Relaxed point defects in SnCa5Te6 (P-3m1)

Each is one defect in a periodic cell, named by the atoms that it adds and removes. Nearby atoms may have rearranged, and its site needn't be the most stable one. Unless it was free, the lattice is the bulk crystal's, which may come from another functional.

One interstitial H atom (Ca35HSn7Te42, charge +1), loosely relaxed in r2SCAN:
85
Lattice="9.0265 7.8172 0 11.2831 -3.9086 0 4.5133 0 -22.1871" pbc="T T T"
Sn 9.023 -0.017 -22.168
Sn 15.851 3.89 -22.169
Sn 20.324 3.966 -22.173
Sn 11.284 3.932 -22.121
H 14.434 -2.164 -20.411
Te 11.313 -1.298 -20.308
Te 15.872 -1.25 -20.338
Te 9 2.613 -20.323
Te 13.525 2.629 -20.325
Te 18.028 2.592 -20.312
Te 22.576 2.65 -20.311
Te 15.808 6.511 -20.328
Ca 11.273 1.318 -18.45
Ca 20.301 1.303 -18.452
Ca 18.055 5.208 -18.453
Ca 6.802 1.253 -18.398
Ca 15.755 1.369 -18.392
Ca 13.53 5.227 -18.445
Ca 13.456 -2.639 -18.298
Te 4.506 0.004 -16.612
Te 9.038 -0.008 -16.61
Te 13.524 0.008 -16.61
Te 18.03 -0.004 -16.642
Te 11.273 3.917 -16.627
Te 15.786 3.936 -16.606
Te 20.263 3.887 -16.583
Ca 15.794 -1.296 -14.757
Ca 9.019 2.614 -14.769
Ca 13.524 2.616 -14.758
Ca 6.772 -1.295 -14.748
Ca 11.274 -1.302 -14.741
Ca 18.024 2.591 -14.747
Ca 11.273 6.502 -14.749
Te 13.538 -2.608 -12.936
Te 6.769 1.308 -12.935
Te 11.275 1.306 -12.936
Te 15.78 1.301 -12.93
Te 9.015 5.21 -12.932
Te 13.538 5.211 -12.933
Te 18.047 5.207 -12.926
Ca 4.513 -0.002 -11.095
Ca 9.024 -0.002 -11.091
Ca 13.53 -0.004 -11.091
Ca 18.048 -0.002 -11.091
Ca 11.28 3.906 -11.092
Ca 15.792 3.907 -11.088
Ca 20.307 3.908 -11.09
Te 6.77 -1.305 -9.255
Te 11.282 -1.305 -9.252
Te 15.795 -1.307 -9.257
Te 9.025 2.603 -9.254
Te 13.538 2.601 -9.255
Te 18.051 2.6 -9.256
Te 11.283 6.511 -9.256
Ca 13.545 -2.61 -7.43
Ca 6.771 1.299 -7.43
Ca 11.282 1.299 -7.43
Ca 15.795 1.297 -7.431
Ca 9.026 5.208 -7.434
Ca 13.541 5.207 -7.433
Ca 18.054 5.204 -7.432
Te 4.524 -0.01 -5.576
Te 9.026 -0.013 -5.575
Te 13.538 -0.004 -5.572
Te 6.773 3.908 -5.575
Te 11.281 3.909 -5.582
Te 15.798 3.901 -5.578
Te 20.321 3.904 -5.574
Ca 6.773 -1.322 -3.75
Ca 11.28 -1.316 -3.755
Ca 4.516 2.598 -3.785
Ca 9.033 2.591 -3.782
Ca 13.533 2.615 -3.769
Ca 18.065 2.618 -3.778
Ca 11.3 6.502 -3.761
Te 9.023 -2.62 -1.872
Te 2.281 1.289 -1.888
Te 6.782 1.307 -1.877
Te 11.287 1.295 -1.894
Te 15.798 1.296 -1.894
Te 9.011 5.201 -1.883
Te 13.542 5.2 -1.871
Sn 13.679 0.071 -0.197
Sn 8.948 0.115 -0.129
Sn 9.092 7.679 -0.149

One interstitial H atom (Ca35HSn7Te42, charge -1), loosely relaxed in r2SCAN:
85
Lattice="9.0265 7.8172 0 11.2831 -3.9086 0 4.5133 0 -22.1871" pbc="T T T"
Sn 4.515 0.008 -21.446
Te 15.793 -1.003 -20.354
Te 11.37 -1.314 -20.311
Te 8.96 2.55 -20.302
Te 22.31 2.485 -20.349
Te 18.064 2.609 -20.306
Te 13.509 2.703 -20.305
Te 16.047 6.37 -20.343
H 4.515 0.007 -19.473
Ca 13.713 -2.684 -18.541
Ca 6.603 1.205 -18.542
Ca 11.28 1.31 -18.487
Ca 13.534 5.411 -18.538
Ca 20.224 1.227 -18.423
Ca 15.773 1.429 -18.43
Ca 18.171 5.178 -18.43
Te 9.008 0.012 -16.639
Te 13.541 -0.013 -16.642
Te 17.998 -0.032 -16.609
Te 11.299 3.925 -16.637
Te 20.367 3.885 -16.609
Te 15.793 3.976 -16.612
Te 4.513 0.005 -16.464
Ca 11.286 -1.299 -14.815
Ca 9.024 2.61 -14.813
Ca 13.541 2.607 -14.815
Ca 18.052 2.607 -14.805
Ca 6.801 -1.291 -14.749
Ca 15.772 -1.278 -14.748
Ca 11.275 6.488 -14.747
Te 11.282 1.303 -12.95
Te 13.523 -2.602 -12.919
Te 6.778 1.319 -12.919
Te 15.793 1.32 -12.93
Te 9.013 5.206 -12.93
Te 13.549 5.197 -12.922
Te 18.067 5.205 -12.932
Ca 4.514 -0.003 -11.101
Ca 9.032 0.001 -11.097
Ca 13.534 0.004 -11.095
Ca 18.049 0.003 -11.088
Ca 11.283 3.9 -11.099
Ca 15.8 3.911 -11.087
Ca 20.308 3.908 -11.086
Te 6.771 -1.3 -9.257
Te 11.284 -1.302 -9.253
Te 15.794 -1.309 -9.259
Te 9.026 2.605 -9.256
Te 13.539 2.603 -9.254
Te 18.052 2.606 -9.252
Te 11.283 6.506 -9.259
Ca 9.027 -2.602 -7.405
Ca 13.545 -2.616 -7.408
Ca 6.77 1.301 -7.392
Ca 11.277 1.304 -7.402
Ca 15.796 1.291 -7.405
Ca 9.022 5.206 -7.405
Ca 13.543 5.209 -7.406
Te 4.507 -0.013 -5.581
Te 9.036 -0.007 -5.579
Te 13.524 -0.013 -5.59
Te 6.767 3.915 -5.58
Te 11.282 3.919 -5.586
Te 15.81 3.895 -5.588
Te 20.312 3.905 -5.577
Ca 13.54 2.597 -3.757
Ca 6.783 -1.327 -3.732
Ca 11.284 -1.343 -3.684
Ca 4.488 2.594 -3.735
Ca 9.032 2.621 -3.733
Ca 18.085 2.62 -3.689
Ca 11.248 6.527 -3.686
Te 8.995 -2.583 -1.864
Te 2.298 1.309 -1.859
Te 6.766 1.298 -1.946
Te 11.299 1.279 -1.929
Te 15.807 1.315 -1.931
Te 9.013 5.159 -1.86
Te 13.508 5.2 -1.929
Sn 4.536 0.016 -0.063
Sn 8.996 0.015 -0.065
Sn 6.771 3.889 -0.067
Sn 15.763 3.941 -0.055
Sn 13.587 0.014 -0.047
Sn 11.27 3.864 -0.046
